Relaxed surfaces of Nb2RuAl3 (P63/mmc)

Miller indices refer to the conventional cell with roughly a = 5.1 Å, c = 8.1 Å. A slab's termination, or an adsorbate's site, needn't be the most stable one. Unless it was free, the lattice is the bulk crystal's, which may come from another functional.

A (10-10) slab (18 Al, 12 Nb and 6 Ru atoms), relaxed in r2SCAN:
36
Lattice="5.1745 0 0 0 7.997 0 0 0 26.7629" pbc="T T F"
Al 2.587 5.998 7.291
Nb 0 4.551 7.753
Nb 0 7.445 7.753
Al 1.247 1.999 8.03
Al 3.927 1.999 8.03
Ru 2.587 0.013 8.771
Ru 2.587 3.985 8.771
Al 1.309 5.998 9.726
Al 3.865 5.998 9.726
Al 2.587 1.999 10.346
Nb 0 0.524 10.416
Nb 0 3.474 10.416
Nb 2.587 4.544 11.869
Al 0 5.998 11.904
Nb 2.587 7.451 11.869
Al 1.314 1.999 12.603
Al 3.86 1.999 12.603
Ru 0 0 13.381
Ru 0 3.999 13.381
Al 1.314 5.998 14.16
Al 3.86 5.998 14.16
Nb 2.587 0.546 14.894
Al 0 1.999 14.859
Nb 2.587 3.453 14.894
Nb 0 4.523 16.347
Nb 0 7.473 16.347
Al 2.587 5.998 16.417
Al 1.309 1.999 17.037
Al 3.865 1.999 17.037
Ru 2.587 4.012 17.992
Ru 2.587 7.984 17.992
Al 1.247 5.998 18.733
Al 3.927 5.998 18.733
Nb 0 0.552 19.01
Nb 0 3.446 19.01
Al 2.587 1.999 19.472

A (11-20) slab (24 Al, 16 Nb and 8 Ru atoms), relaxed in r2SCAN:
48
Lattice="7.997 0 0 0 8.9624 0 0 0 25.1575" pbc="T T F"
Al 1.999 3.544 7.467
Al 5.998 5.418 7.467
Al 5.998 2.947 8.555
Ru 0 4.481 8.632
Ru 3.999 4.481 8.632
Al 1.999 6.015 8.555
Nb 0.579 1.698 8.986
Nb 3.42 1.698 8.986
Nb 4.577 7.265 8.986
Nb 7.418 7.265 8.986
Al 5.998 0.683 9.748
Al 1.999 8.28 9.748
Al 1.999 3.836 10.087
Al 5.998 5.126 10.087
Ru 0 0 11.197
Ru 3.999 0 11.197
Nb 4.51 3.001 11.295
Nb 7.486 3.001 11.295
Nb 0.511 5.962 11.295
Nb 3.487 5.962 11.295
Al 1.999 1.534 11.362
Al 5.998 7.429 11.362
Al 5.998 0.775 12.492
Al 1.999 8.188 12.492
Al 1.999 3.706 12.666
Al 5.998 5.256 12.666
Al 5.998 2.947 13.795
Al 1.999 6.015 13.795
Nb 0.511 1.481 13.863
Nb 3.487 1.481 13.863
Nb 4.51 7.482 13.863
Nb 7.486 7.482 13.863
Ru 0 4.481 13.961
Ru 3.999 4.481 13.961
Al 5.998 0.645 15.071
Al 1.999 8.317 15.071
Al 1.999 3.798 15.41
Al 5.998 5.164 15.41
Nb 4.577 2.783 16.172
Nb 7.418 2.783 16.172
Nb 0.579 6.179 16.172
Nb 3.42 6.179 16.172
Ru 0 0 16.526
Ru 3.999 0 16.526
Al 1.999 1.534 16.603
Al 5.998 7.428 16.603
Al 5.998 0.937 17.69
Al 1.999 8.025 17.69

A (21-30) slab (42 Al, 28 Nb and 14 Ru atoms), relaxed in r2SCAN:
84
Lattice="7.997 0 0 0 13.6903 0 0 0 27.7966" pbc="T T F"
Al 5.998 10.562 7.439
Al 1.999 8.668 7.757
Al 1.999 11.321 8.322
Nb 4.555 12.666 8.609
Nb 7.441 12.666 8.609
Ru 0.001 9.821 8.744
Ru 3.997 9.821 8.744
Al 5.998 8.282 8.938
Al 5.998 1.519 9.013
Al 1.999 13.657 9.289
Nb 0.572 7.134 9.597
Nb 3.427 7.134 9.597
Al 5.998 10.704 10.03
Al 1.999 2.504 10.185
Nb 4.583 3.739 10.243
Nb 7.412 3.739 10.243
Al 1.999 9.438 10.258
Ru 0.02 1 10.424
Ru 3.979 1 10.424
Al 5.998 6.252 10.543
Al 1.999 4.953 10.808
Al 5.998 13.193 10.904
Nb 0.508 11.736 11.108
Nb 3.49 11.736 11.108
Nb 4.514 8.804 11.63
Nb 7.482 8.804 11.63
Al 5.998 1.91 11.753
Al 1.999 0.511 11.928
Al 1.999 7.393 11.967
Ru 4.008 5.864 12.107
Ru 7.988 5.864 12.107
Al 5.998 11.246 12.501
Al 5.998 4.386 12.558
Nb 0.521 2.927 12.804
Nb 3.477 2.927 12.804
Al 1.999 9.789 12.768
Nb 4.541 0.023 13.338
Nb 7.455 0.023 13.338
Al 5.998 6.871 13.276
Al 1.999 5.338 13.521
Al 1.999 12.262 13.613
Ru 0 10.757 13.898
Ru 3.999 10.757 13.898
Al 5.998 9.251 14.184
Al 5.998 2.485 14.276
Al 1.999 0.952 14.521
Nb 0.542 7.8 14.458
Nb 3.456 7.8 14.458
Nb 4.52 4.896 14.992
Nb 7.476 4.896 14.992
Al 5.998 11.725 15.029
Al 1.999 3.437 15.238
Al 1.999 10.268 15.295
Ru 0.01 1.959 15.69
Ru 3.989 1.959 15.69
Al 5.998 0.43 15.83
Al 5.998 7.312 15.868
Al 1.999 5.913 16.043
Nb 0.515 12.71 16.167
Nb 3.483 12.71 16.167
Nb 4.507 9.778 16.689
Nb 7.489 9.778 16.689
Al 1.999 8.32 16.892
Al 5.998 2.87 16.989
Al 1.999 1.571 17.253
Ru 4.018 6.823 17.373
Ru 7.977 6.823 17.373
Al 5.998 12.075 17.539
Nb 0.585 4.084 17.553
Nb 3.414 4.084 17.553
Al 5.998 5.319 17.611
Al 1.999 10.81 17.767
Nb 4.57 0.69 18.199
Nb 7.425 0.69 18.199
Al 5.998 7.857 18.507
Al 1.999 6.304 18.784
Al 1.999 13.232 18.858
Ru 4 11.693 19.052
Ru 7.996 11.693 19.052
Nb 0.556 8.847 19.188
Nb 3.442 8.847 19.188
Al 5.998 10.193 19.475
Al 5.998 12.846 20.039
Al 1.999 10.951 20.358

A (10-11) slab (36 Al, 24 Nb and 12 Ru atoms), relaxed in r2SCAN:
72
Lattice="9.5251 0 0 -2.811 9.9598 0 0 0 26.5079" pbc="T T F"
Al 1.492 1.782 7.702
Al 1.01 4.232 7.681
Al 0.299 6.881 7.679
Al -0.661 9.177 7.697
Ru 6.14 9.843 7.885
Nb 3.65 3.661 8.535
Nb 2.174 8.786 8.528
Al 5.841 1.686 8.784
Al 4.339 6.565 8.79
Ru 3.408 0.93 9.146
Nb 8.574 2.313 9.128
Nb 7.054 7.461 9.142
Ru 1.924 5.885 9.265
Al -0.584 5.221 9.528
Nb 6.177 4.417 9.744
Al 1.046 0.289 9.763
Nb 4.813 9.432 9.884
Nb 1.45 3.119 10.388
Nb 0.048 8.051 10.38
Al 2.893 7.524 10.947
Al 4.982 0.08 10.981
Al 4.351 2.556 10.961
Al 3.682 5.08 10.968
Ru 6.774 1.825 11.218
Ru 5.35 6.986 11.169
Al 8.348 3.741 11.593
Al 7.676 6.159 11.605
Al 9.174 1.22 11.723
Al -2.458 8.742 11.739
Nb 2.444 0.686 12.194
Nb 1.028 5.667 12.17
Al 2.99 3.541 12.934
Nb 5.771 4.316 12.905
Al 1.55 8.481 12.93
Nb 4.351 9.287 12.941
Ru 0.526 2.968 13.233
Ru -0.839 7.697 13.274
Nb 4.861 1.378 13.567
Al 7.662 2.184 13.578
Nb 3.441 6.349 13.603
Al 6.222 7.124 13.574
Nb 0.053 0.019 14.314
Nb -1.342 4.998 14.338
Al 2.145 1.923 14.769
Al 0.038 9.444 14.785
Al 1.536 4.506 14.903
Al 0.863 6.924 14.915
Ru 3.862 3.679 15.339
Ru 2.437 8.839 15.29
Al 7.04 0.625 15.527
Al 5.529 5.585 15.54
Al 4.861 8.109 15.547
Al 6.318 3.141 15.561
Nb -0.362 2.614 16.128
Nb -1.763 7.546 16.119
Nb 4.399 1.233 16.624
Al 1.452 0.416 16.745
Nb 3.034 6.248 16.764
Al 0.271 5.444 16.98
Ru 7.288 4.78 17.243
Nb 2.158 3.204 17.365
Nb 0.638 8.351 17.38
Ru 5.804 9.735 17.361
Al 4.873 4.1 17.717
Al 3.371 8.979 17.724
Nb 7.038 1.878 17.98
Nb 5.562 7.003 17.973
Ru 3.072 0.822 18.623
Al 0.348 1.487 18.811
Al -0.612 3.784 18.829
Al -1.323 6.433 18.827
Al -1.805 8.883 18.806
